Relaxed surfaces of YNb3O6 (P-62m)

Miller indices refer to the conventional cell with roughly a = 5.1 Å, c = 5.8 Å. A slab's termination, or an adsorbate's site, needn't be the most stable one. Unless it was free, the lattice is the bulk crystal's, which may come from another functional.

A (11-21) slab (15 Nb, 30 O and 5 Y atoms), relaxed in r2SCAN with the first 17 atoms held:
50
Lattice="7.6845 0 0 2.7139 7.1893 0 0 0 26.8668" pbc="T T F"
Y 2.714 1.876 11.35
O 0.976 0.675 12.22
O 6.962 3.086 12.277
O 5.346 5.424 12.277
Nb 5.459 1.981 13.288
Nb 3.781 4.407 13.288
Nb 9.829 6.796 13.259
O 3.375 2.333 13.49
O 9.362 4.745 13.547
O 7.746 7.083 13.547
Y 7.085 4.898 13.664
O 5.346 3.696 14.533
O 7.003 1.256 14.59
O 3.649 6.108 14.59
Nb 5.438 0.24 15.601
Nb 3.802 2.628 15.572
Nb 2.145 5.002 15.601
O 7.267 5.024 7.674
Nb 1.054 0.729 8.679
Nb 7.143 3.175 8.677
Nb 5.493 5.561 8.677
O 6.668 1.04 8.87
O 5.127 3.545 8.855
O 3.328 5.871 8.87
Y 8.726 6.033 9.105
O 2.633 0.075 9.908
O 1.001 2.437 9.908
O 7.04 4.867 10.077
Nb 5.474 3.785 10.946
Nb 7.092 1.393 10.969
Nb 3.808 6.144 10.969
O 4.993 1.73 11.219
O 3.382 4.061 11.219
O 9.406 6.503 11.18
O 7.746 5.368 15.817
O 3.351 0.575 15.896
O 1.742 2.927 15.895
Y 1.054 0.748 16.036
O 9.706 6.707 16.834
O 5.301 1.93 16.878
O 3.675 4.285 16.879
Nb 3.8 0.894 17.931
Nb 8.253 5.617 17.901
Nb 2.121 3.263 17.97
O 1.772 1.227 18.061
O 7.702 3.617 18.052
Y 5.525 3.874 18.121
O 6.246 5.992 18.306
O 3.851 2.59 19.01
O 1.939 4.954 19.05

A (0001) slab (18 Nb, 36 O and 6 Y atoms), relaxed in r2SCAN:
60
Lattice="5.0462 0 0 0 8.7402 0 0 0 32.6863" pbc="T T F"
Y 0.017 0 7.943
O 1.686 0 9.212
O 4.217 1.435 9.205
O 4.217 7.305 9.205
O 1.677 2.894 9.32
O 4.194 4.37 9.32
O 1.677 5.846 9.32
Nb 3.363 2.919 10.517
Nb 0.821 4.37 10.518
Nb 3.363 5.821 10.517
Nb 3.339 0 10.57
Nb 0.863 1.497 10.574
Nb 0.863 7.243 10.574
O 4.166 4.37 11.845
O 1.64 0 11.875
O 4.216 1.428 11.858
O 1.71 2.959 11.855
O 1.71 5.782 11.855
O 4.216 7.312 11.858
Y 5.035 0 13.443
Y 2.532 4.37 13.432
O 1.637 0 15.039
O 4.224 1.421 15.04
O 1.703 2.95 15.039
O 4.163 4.37 15.04
O 1.703 5.79 15.039
O 4.224 7.32 15.04
Nb 3.34 0 16.345
Nb 0.851 1.477 16.343
Nb 3.374 2.893 16.343
Nb 0.816 4.37 16.341
Nb 3.374 5.847 16.343
Nb 0.851 7.263 16.343
O 1.64 0 17.646
O 4.226 1.42 17.648
O 1.7 2.95 17.646
O 4.16 4.37 17.647
O 1.7 5.791 17.646
O 4.226 7.32 17.648
Y 2.512 4.37 19.244
Y 0.009 0 19.254
O 1.642 0 20.841
O 4.233 1.412 20.831
O 1.693 2.942 20.829
O 4.163 4.37 20.811
O 1.693 5.798 20.829
O 4.233 7.329 20.831
Nb 3.386 2.873 22.112
Nb 0.816 4.37 22.116
Nb 3.386 5.867 22.112
Nb 3.345 0 22.168
Nb 0.84 1.451 22.169
Nb 0.84 7.29 22.169
O 1.671 0 23.367
O 4.201 1.476 23.367
O 4.201 7.264 23.367
O 1.693 2.935 23.481
O 4.209 4.37 23.474
O 1.693 5.805 23.481
Y 2.54 4.37 24.743

A (22-41) slab (27 Nb, 54 O and 9 Y atoms), relaxed in r2SCAN with the first 37 atoms held:
90
Lattice="8.7402 0 0 4.3701 11.8623 0 0 0 26.3941" pbc="T T F"
Y 4.37 5.126 11.255
O 5.791 9.409 11.348
O 8.74 9.422 11.287
O 11.69 9.409 11.348
Nb 8.74 2.12 11.44
Nb 2.895 2.114 11.471
Nb 5.845 2.114 11.471
O 1.421 0.655 12.025
O 4.37 0.669 11.964
O 7.319 0.655 12.025
O 4.37 3.223 12.52
Y 4.37 10.789 12.488
O 1.421 3.21 12.581
O 7.319 3.21 12.581
Nb 2.895 7.776 12.704
Nb 5.845 7.776 12.704
Nb 8.74 7.783 12.672
O 4.37 6.331 13.197
O 7.319 6.318 13.257
O 10.161 6.318 13.257
Y 8.74 4.59 13.721
O 4.37 8.886 13.753
O 7.319 8.873 13.813
O 10.161 8.873 13.813
Nb 1.475 1.577 13.936
Nb 4.37 1.584 13.905
Nb 7.265 1.577 13.936
O 8.74 0.132 14.429
O 2.949 0.119 14.49
O 5.791 0.119 14.49
O 2.949 2.673 15.046
O 5.791 2.673 15.046
O 8.74 2.686 14.985
Y 8.74 10.252 14.953
Nb 4.37 7.247 15.138
Nb 7.265 7.24 15.169
Nb 10.215 7.24 15.169
O 8.74 3.594 7.817
Nb 8.74 8.762 7.8
Nb 5.82 8.76 7.855
Nb 11.66 8.76 7.855
O 7.311 7.269 8.305
O 10.17 7.269 8.305
O 4.37 7.386 8.299
O 4.37 9.855 8.784
O 7.329 9.939 8.842
O 10.152 9.938 8.843
Y 8.74 5.64 8.899
Nb 1.454 2.695 9.022
Nb 4.37 2.653 9.031
Nb 7.286 2.695 9.022
O 2.944 1.208 9.521
O 5.796 1.209 9.521
O 8.74 1.314 9.479
Y 8.74 11.307 10.017
O 2.925 3.785 10.053
O 5.815 3.785 10.053
O 8.74 3.819 10.228
Nb 4.37 8.307 10.202
Nb 7.256 8.301 10.233
Nb 10.225 8.301 10.233
O 2.942 6.845 10.807
O 5.799 6.845 10.807
O 8.74 6.876 10.756
O 8.753 5.732 15.733
O 2.928 5.805 15.753
O 5.794 5.826 15.758
O 5.795 8.329 16.245
O 11.674 8.336 16.243
O 8.731 8.354 16.193
Y 4.385 4.054 16.26
Nb 2.913 1.019 16.432
Nb 5.845 1.022 16.433
Nb 8.748 0.992 16.367
O 8.751 11.486 16.778
O 5.774 11.462 16.9
O 11.725 11.459 16.901
Y 4.387 9.779 17.236
O 4.38 2.137 17.328
O 1.413 2.151 17.321
O 7.368 2.158 17.318
Y 8.783 3.891 17.349
Nb 2.92 6.754 17.635
Nb 5.814 6.754 17.687
Nb 8.63 6.915 17.667
O 7.315 5.369 18.03
O 4.361 5.344 18.059
O 10.095 5.516 18.195
O 4.287 7.941 18.525
O 7.282 7.846 18.603

A (10-10) slab (9 Nb, 18 O and 3 Y atoms), relaxed in r2SCAN:
30
Lattice="5.0462 0 0 0 5.7954 0 0 0 26.9905" pbc="T T F"
O 1.844 1.54 7.736
O 1.844 4.255 7.736
Nb 3.248 2.898 7.793
Nb 0.775 2.898 9.035
O 4.179 1.594 9.142
O 4.179 4.201 9.142
Y 2.508 0 9.2
O 1.677 1.612 10.545
O 1.677 4.184 10.545
Nb 3.369 2.898 10.617
Nb 0.84 2.898 12.008
O 4.212 1.593 12.076
O 4.212 4.203 12.076
Y 5.04 0 13.495
O 1.624 1.592 13.495
Nb 3.325 2.898 13.495
O 1.624 4.204 13.495
O 4.212 1.593 14.915
O 4.212 4.203 14.915
Nb 0.84 2.898 14.983
O 1.677 1.612 16.446
Nb 3.369 2.898 16.373
O 1.677 4.184 16.446
Y 2.508 0 17.79
O 4.179 1.594 17.848
O 4.179 4.201 17.848
Nb 0.775 2.898 17.956
Nb 3.248 2.898 19.198
O 1.844 1.54 19.254
O 1.844 4.255 19.254

A (11-22) slab (18 Nb, 36 O and 6 Y atoms), relaxed in r2SCAN with the first 26 atoms held:
60
Lattice="7.6845 0 0 0 8.7402 0 0 0 26.7171" pbc="T T F"
O 0.437 4.37 11.409
O 0.396 1.421 11.456
O 0.396 7.319 11.456
O 4.493 0 11.595
O 4.452 2.949 11.642
O 4.452 5.791 11.642
Nb 6.018 4.37 11.834
Nb 5.997 1.475 11.858
Nb 5.997 7.265 11.858
Y 1.057 0 13.119
O 6.465 0 13.312
O 6.424 2.949 13.359
O 6.424 5.791 13.359
O 2.795 1.421 13.545
O 2.836 4.37 13.498
O 2.795 7.319 13.545
Nb 4.361 0 13.737
Nb 4.34 2.895 13.761
Nb 4.34 5.845 13.761
Y 7.085 4.37 15.022
O 4.808 4.37 15.214
O 4.767 1.421 15.261
O 4.767 7.319 15.261
O 1.179 0 15.401
O 1.139 2.949 15.448
O 1.139 5.791 15.448
O 3.056 0 7.48
O 0.274 0 7.852
O 0.236 2.876 7.862
O 0.236 5.865 7.862
Nb 1.701 1.456 8.131
Nb 1.599 4.37 8.101
Nb 1.701 7.284 8.131
Y 4.389 0 9.38
O 2.138 2.937 9.541
O 2.138 5.803 9.541
O 2.122 0 9.719
O 6.108 1.41 9.722
O 6.108 7.33 9.722
O 6.206 4.37 9.77
Nb 0.025 0 9.944
Nb 7.651 2.902 9.933
Nb 7.651 5.838 9.933
Y 2.714 4.37 11.246
Nb 2.695 4.368 15.621
Nb 2.687 1.473 15.664
Nb 2.685 7.269 15.67
Y 5.57 8.737 16.803
O 3.211 0.001 17.107
O 3.13 5.813 17.15
O 3.099 2.94 17.172
O 7.151 1.411 17.255
O 7.153 4.349 17.263
Nb 0.959 5.875 17.541
O 7.214 7.366 17.486
Nb 1.079 0.058 17.566
Nb 0.916 2.884 17.558
Y 3.562 4.404 18.623
O 1.441 1.427 18.872
O 1.527 4.399 18.932

A (22-41) slab (27 Nb, 54 O and 9 Y atoms), relaxed in r2SCAN with the first 37 atoms held:
90
Lattice="8.7402 0 0 4.3701 11.8623 0 0 0 26.3023" pbc="T T F"
O 8.74 2.686 11.195
Y 8.74 10.252 11.163
O 2.949 2.673 11.256
O 5.791 2.673 11.256
Nb 4.37 7.247 11.348
Nb 7.265 7.24 11.379
Nb 10.215 7.24 11.379
O 2.949 5.782 11.933
O 5.791 5.782 11.933
O 8.74 5.795 11.872
Y 4.37 4.053 12.396
O 8.74 8.349 12.428
O 5.791 8.336 12.489
O 11.69 8.336 12.489
Nb 2.895 1.04 12.612
Nb 5.845 1.04 12.612
Nb 8.74 1.047 12.581
O 8.74 11.458 13.105
O 5.791 11.444 13.166
O 11.69 11.444 13.166
Y 4.37 9.716 13.629
O 1.421 2.136 13.722
O 4.37 2.15 13.661
O 7.319 2.136 13.722
Nb 2.895 6.703 13.845
Nb 5.845 6.703 13.845
Nb 8.74 6.71 13.813
O 4.37 5.258 14.337
O 7.319 5.245 14.398
O 10.161 5.245 14.398
Y 8.74 3.516 14.861
O 4.37 7.813 14.893
Nb 4.37 0.51 15.046
O 7.319 7.799 14.954
O 10.161 7.799 14.954
Nb 1.475 0.504 15.077
Nb 7.265 0.504 15.077
Nb 8.74 2.033 7.708
Nb 2.923 2.03 7.764
Nb 5.817 2.03 7.764
O 1.425 0.549 8.211
O 7.315 0.549 8.211
O 4.37 0.658 8.203
O 4.37 3.125 8.688
O 1.41 3.199 8.743
O 7.33 3.199 8.743
Y 4.37 10.793 8.854
Nb 8.74 7.742 8.954
Nb 2.912 7.768 8.956
Nb 5.829 7.768 8.956
O 7.331 6.294 9.437
O 10.149 6.294 9.437
O 4.37 6.412 9.385
Y 8.74 4.571 9.953
O 4.37 8.925 10.026
O 7.311 8.916 9.951
O 10.169 8.916 9.951
Nb 1.487 1.571 10.145
Nb 4.37 1.575 10.111
Nb 7.253 1.571 10.145
O 2.94 0.118 10.707
O 5.8 0.118 10.707
O 8.74 0.145 10.672
O 4.37 10.866 15.621
O 7.316 10.955 15.663
O 10.164 10.955 15.663
O 2.947 1.597 16.129
O 5.793 1.597 16.129
O 8.74 1.618 16.085
Y 8.74 9.207 16.197
Nb 4.37 6.111 16.277
Nb 7.273 6.149 16.343
Nb 10.207 6.149 16.343
O 8.74 4.759 16.68
O 2.975 4.728 16.803
O 5.765 4.728 16.803
Y 4.37 3.031 17.17
O 2.975 7.276 17.221
O 5.765 7.276 17.221
O 8.74 7.269 17.232
Y 4.37 9.016 17.214
Nb 2.872 0.045 17.623
Nb 5.868 0.045 17.623
Nb 8.74 0.207 17.656
O 8.74 10.541 17.979
O 5.749 10.55 17.978
O 11.732 10.55 17.978
O 4.37 1.222 18.421
O 1.498 1.126 18.498
O 7.242 1.126 18.498

A (11-20) slab (15 Nb, 30 O and 5 Y atoms), relaxed in r2SCAN with the first 14 atoms held:
50
Lattice="5.7954 0 0 0 8.7402 0 0 0 27.0957" pbc="T T F"
Y 0 4.37 11.876
Nb 2.898 0 12.696
Nb 2.898 2.895 12.728
Nb 2.898 5.845 12.728
O 1.591 4.37 13.517
O 4.205 4.37 13.517
O 1.591 1.421 13.579
O 4.205 1.421 13.579
O 1.591 7.319 13.579
O 4.205 7.319 13.579
Y 0 0 14.4
Nb 2.898 4.37 15.219
Nb 2.898 1.475 15.251
Nb 2.898 7.265 15.251
Nb 2.898 0 7.705
Nb 2.898 2.928 7.77
Nb 2.898 5.812 7.77
O 1.568 1.415 8.498
O 4.228 1.415 8.498
O 1.646 4.37 8.471
O 4.15 4.37 8.471
O 1.568 7.325 8.498
O 4.228 7.325 8.498
Y 0 0 9.373
Nb 2.898 1.482 10.195
Nb 2.898 4.37 10.166
Nb 2.898 7.258 10.195
O 1.606 0 10.987
O 4.189 0 10.987
O 1.595 2.94 11.061
O 4.2 2.94 11.061
O 1.595 5.8 11.061
O 4.2 5.8 11.061
O 1.529 0 16.089
O 4.267 0 16.089
O 1.616 2.935 16.104
O 4.179 2.935 16.104
O 1.616 5.805 16.104
O 4.179 5.805 16.104
Y 0 4.37 16.964
Nb 2.898 0 17.78
Nb 2.898 2.911 17.809
Nb 2.898 5.83 17.809
Y 0 0 18.039
O 1.614 4.37 18.446
O 4.182 4.37 18.446
O 1.617 1.422 18.472
O 4.178 1.422 18.472
O 1.617 7.318 18.472
O 4.178 7.318 18.472

A (10-12) slab (15 Nb, 30 O and 5 Y atoms), relaxed in r2SCAN:
50
Lattice="5.0462 0 0 0 10.4871 0 0 0 27.1389" pbc="T T F"
O 1.835 1.486 7.55
O 1.362 4.972 7.922
Nb 0.856 3.059 8.091
O 4.241 10.304 8.42
Nb 3.485 1.691 8.756
Y 2.355 6.636 8.83
O 1.705 8.814 9.151
O 4.287 3.508 9.271
Nb 0.883 0.391 9.442
O 1.662 2.37 9.864
O 4.152 7.64 9.959
Nb 3.378 9.651 10.226
O 4.275 1.088 10.589
O 1.678 6.469 10.828
Nb 0.815 8.435 11.067
Y 0.026 3.107 11.257
O 1.722 10.323 11.374
O 4.23 5.235 11.703
Nb 3.376 7.2 11.909
O 4.145 9.156 12.16
O 1.655 4.069 12.51
Nb 0.847 6.023 12.731
O 1.699 7.99 12.969
O 4.215 2.874 13.327
Nb 3.346 4.804 13.569
Y 2.53 10.048 13.569
O 4.215 6.734 13.812
O 1.699 1.618 14.17
Nb 0.847 3.585 14.408
O 1.655 5.539 14.629
O 4.145 0.453 14.979
Nb 3.376 2.408 15.23
O 4.23 4.373 15.436
O 1.722 9.772 15.765
Y 0.026 6.501 15.882
Nb 0.815 1.173 16.072
O 1.678 3.139 16.311
O 4.275 8.52 16.55
Nb 3.378 10.444 16.913
O 4.152 1.968 17.179
O 1.662 7.238 17.275
Nb 0.883 9.217 17.697
O 4.287 6.1 17.868
O 1.705 0.794 17.988
Y 2.355 2.972 18.309
Nb 3.485 7.918 18.383
O 4.241 9.791 18.719
Nb 0.856 6.549 19.048
O 1.362 4.636 19.217
O 1.835 8.122 19.589

A (21-30) slab (21 Nb, 42 O and 7 Y atoms), relaxed in r2SCAN with the first 26 atoms held:
70
Lattice="5.7954 0 0 0 13.3509 0 0 0 26.8832" pbc="T T F"
Nb 2.898 7.331 11.532
O 1.591 11.73 11.552
O 4.205 11.73 11.552
Nb 2.898 4.434 12.09
O 1.591 8.94 12.089
O 4.205 8.94 12.089
Nb 2.898 1.585 12.605
O 1.591 6.032 12.585
O 4.205 6.032 12.585
Y 0 10.49 12.626
O 1.591 3.147 13.204
O 4.205 3.147 13.204
Nb 2.898 12.1 13.184
O 1.591 0.357 13.741
O 4.205 0.357 13.741
Nb 2.898 9.202 13.741
O 1.591 10.8 14.237
O 4.205 10.8 14.237
Y 0 1.907 14.278
Nb 2.898 6.354 14.257
Nb 2.898 3.517 14.835
O 1.591 7.916 14.856
O 4.205 7.916 14.856
Nb 2.898 0.62 15.393
O 1.591 5.125 15.393
O 4.205 5.125 15.393
Nb 2.898 0.669 7.81
O 1.557 2.02 8.232
O 4.238 2.02 8.232
Nb 2.898 11.099 8.321
O 1.602 12.715 8.785
O 4.194 12.715 8.785
Nb 2.898 8.283 8.876
O 1.645 9.835 9.285
O 4.15 9.835 9.285
Y 0 0.91 9.398
Nb 2.898 5.434 9.373
Nb 2.898 2.63 9.826
O 1.553 6.959 9.888
O 4.243 6.959 9.888
O 1.572 4.172 10.415
O 4.224 4.172 10.415
Nb 2.898 13.004 10.448
O 1.615 1.28 10.942
O 4.18 1.28 10.942
Nb 2.898 10.16 10.947
Y 0 5.747 11.006
O 1.525 2.225 15.942
O 4.271 2.225 15.942
Nb 2.898 11.113 15.887
Y 0 6.693 15.971
O 1.625 12.715 16.506
O 4.171 12.715 16.506
Nb 2.898 8.259 16.551
O 1.596 9.881 17.027
O 4.2 9.881 17.027
Nb 2.898 5.435 17.072
O 1.606 6.926 17.478
O 4.189 6.926 17.478
Y 0 11.47 17.498
Nb 2.898 2.58 17.593
Y 0 2.61 17.828
O 1.617 4.066 18.023
O 4.178 4.066 18.023
Nb 2.898 13.12 18.178
O 1.619 1.286 18.56
O 4.176 1.286 18.56
Nb 2.898 10.35 18.592
O 1.556 11.735 19.049
O 4.239 11.735 19.049

A (21-32) slab (24 Nb, 48 O and 8 Y atoms), relaxed in r2SCAN with the first 30 atoms held:
80
Lattice="7.6845 0 0 -1.0571 11.5899 0 0 0 26.6395" pbc="T T F"
O 0.681 3.647 11.277
O -0.061 9.565 11.418
Nb 0.59 0.047 11.634
O 2.379 5.999 11.815
O 2.694 0.327 11.955
Y 4.971 0.453 12.1
Nb 2.226 2.394 12.082
O 3.995 8.29 12.281
O 4.31 2.617 12.422
Nb 3.883 4.714 12.585
O 5.652 10.692 12.712
O 5.966 5.019 12.853
Nb 5.561 7.092 13.069
O 0.722 1.454 13.25
O -0.02 7.371 13.39
Y 2.257 7.498 13.535
Nb -0.488 9.438 13.517
O 2.338 3.744 13.716
O 1.596 9.662 13.856
Nb 2.226 0.169 14.02
O 3.995 6.147 14.147
O 4.31 0.474 14.288
Nb 3.904 2.547 14.504
O 5.693 8.499 14.685
O 6.007 2.826 14.825
Y 0.6 2.953 14.97
Nb 5.54 4.893 14.952
O -0.376 10.789 15.151
O -0.061 5.116 15.291
Nb -0.488 7.213 15.455
O 1.452 2.503 7.629
O 2.045 8.883 7.688
Nb 0.796 4.363 7.877
O 5.078 0.972 8.246
Y 3.653 2.533 8.16
O 2.805 4.748 8.162
Nb 2.246 6.832 8.312
O 4.247 7.151 8.564
O 6.893 3.674 8.841
Nb 3.779 9.12 8.815
O 5.938 9.469 9.005
Nb 5.444 11.543 9.177
Y 0.548 9.49 9.282
O 0.738 5.834 9.371
O 0.976 0.083 9.482
Nb 0.58 2.171 9.657
O 2.278 8.171 10.025
O 2.723 2.495 10.051
Nb 2.285 4.612 10.23
O 3.984 10.556 10.363
O 4.381 4.868 10.519
Y 6.672 5.016 10.673
Nb 3.879 6.948 10.66
O 6.699 1.266 10.809
O 5.972 7.178 10.967
Nb 5.528 9.275 11.138
O 2.345 1.596 15.581
O 1.599 7.507 15.736
Nb 1.209 9.582 15.934
O 4.05 3.937 16.095
O 3.323 9.864 16.24
Nb 3.869 0.367 16.413
Y 5.624 10.016 16.417
O 5.661 6.252 16.554
O 5.942 0.577 16.839
Nb 5.577 2.744 16.93
O -0.361 8.643 16.999
O -0.126 3.026 17.079
Nb -0.455 5.043 17.407
O 1.409 10.893 17.518
O 1.642 5.339 17.594
Y 3.827 5.552 17.703
Nb 1.082 7.331 17.825
O 4.144 1.689 18.13
Nb 2.846 9.599 18.206
O 5.541 4.223 18.335
O 3.12 7.589 18.323
O 4.95 10.111 18.556
Nb 5.293 0.289 18.825
O -0.302 6.484 18.819

A (11-21) slab (15 Nb, 30 O and 5 Y atoms), relaxed in r2SCAN with the first 20 atoms held:
50
Lattice="7.6845 0 0 2.7139 7.1893 0 0 0 25.8849" pbc="T T F"
O 0.976 0.675 11.238
O 6.962 3.086 11.295
O 5.346 5.424 11.295
Nb 5.459 1.981 12.306
Nb 3.781 4.407 12.306
Nb 9.829 6.796 12.277
O 3.375 2.333 12.508
O 9.362 4.745 12.565
O 7.746 7.083 12.565
Y 7.085 4.898 12.682
O 7.003 1.256 13.608
O 5.346 3.696 13.551
O 3.649 6.108 13.608
Nb 5.438 0.24 14.619
Nb 3.802 2.628 14.59
Nb 2.145 5.002 14.619
O 7.746 5.355 14.821
O 3.334 0.578 14.878
O 1.718 2.915 14.878
Y 1.057 0.731 14.995
Nb 1.005 0.695 7.702
Nb 7.066 3.112 7.707
Nb 5.407 5.511 7.707
O 6.619 0.987 7.897
O 5.067 3.503 7.879
O 3.261 5.844 7.897
Y 8.723 6.031 8.197
O 2.618 0.081 8.917
O 1 2.421 8.917
O 7.017 4.851 8.966
Nb 7.085 1.394 9.988
Nb 5.465 3.778 9.954
Nb 3.807 6.136 9.988
O 4.995 1.724 10.247
O 3.377 4.064 10.247
O 9.4 6.499 10.221
Y 2.714 1.877 10.374
O 9.703 6.708 15.838
O 5.271 1.916 15.886
O 3.654 4.255 15.886
Nb 3.794 0.788 17.008
Nb 2.077 3.271 17.008
Nb 8.188 5.661 16.976
O 1.787 1.236 17.051
O 7.699 3.655 17.096
O 6.138 5.912 17.096
Y 5.492 3.797 17.157
O 3.764 2.603 17.99
O 5.248 0.104 18.066
O 1.951 4.873 18.066

A (21-31) slab (21 Nb, 42 O and 7 Y atoms), relaxed in r2SCAN with the first 27 atoms held:
70
Lattice="7.6845 0 0 -0.5997 10.4699 0 0 0 26.7587" pbc="T T F"
Nb 3.781 6.26 11.383
O 1.677 6.647 11.561
Y 7.085 6.822 11.641
O 2.633 0.016 11.761
Nb 5.459 3.893 11.92
O 3.375 4.282 12.038
O 3.649 8.207 12.277
Nb 7.115 1.571 12.415
O 5.032 1.915 12.633
O 5.346 5.842 12.755
Nb 0.467 9.718 12.972
O 6.048 10.105 13.149
Y 3.771 10.28 13.23
O 7.003 3.475 13.349
Nb 2.145 7.352 13.508
O 0.061 7.74 13.627
O 0.935 1.195 13.866
Nb 3.802 5.03 14.004
O 1.718 5.373 14.221
O 2.033 9.3 14.343
Nb 5.438 2.707 14.56
O 3.334 3.093 14.738
Y 1.057 3.269 14.818
O 3.69 6.933 14.938
Nb 7.115 0.34 15.096
O 5.032 0.729 15.215
O 5.306 4.653 15.454
Nb 0.98 1.569 7.789
O 6.697 1.742 7.839
Nb 2.115 9.731 8.248
O 0.004 10.088 8.397
O 1.075 3.379 8.513
Y 5.459 10.271 8.654
Nb 3.752 7.436 8.78
O 1.74 7.835 8.87
O 2.6 1.22 9.058
Nb 5.386 5.138 9.308
O 3.333 5.425 9.442
O 3.689 9.401 9.636
Nb 7.035 2.843 9.714
O 4.965 3.169 9.944
Y 2.685 3.334 10.078
O 5.382 7.076 10.127
Nb 1.089 0.401 10.346
O 6.678 0.822 10.482
O 6.974 4.756 10.642
Nb 2.148 8.572 10.826
O 0.945 2.375 11.129
O 0.057 8.924 11.054
Nb 0.497 8.467 15.577
O 6.128 8.844 15.848
O 6.998 2.283 15.9
Nb 2.171 6.092 16.181
O 0.07 6.552 16.441
Y 5.429 6.72 16.433
O 0.37 10.383 16.464
Nb 3.809 3.787 16.727
O 1.774 4.183 16.703
O 2.025 8.075 17.024
Nb 5.505 1.596 17.228
O 3.451 1.827 17.285
O 3.734 5.746 17.414
Y 2.267 10.269 17.68
Nb 6.472 9.796 17.79
O 4.453 10.102 17.828
O 5.308 3.389 17.954
Nb 0.43 7.548 18.248
O 6.213 7.696 18.359
O 7.023 1.063 18.49
O 0.657 9.314 18.959
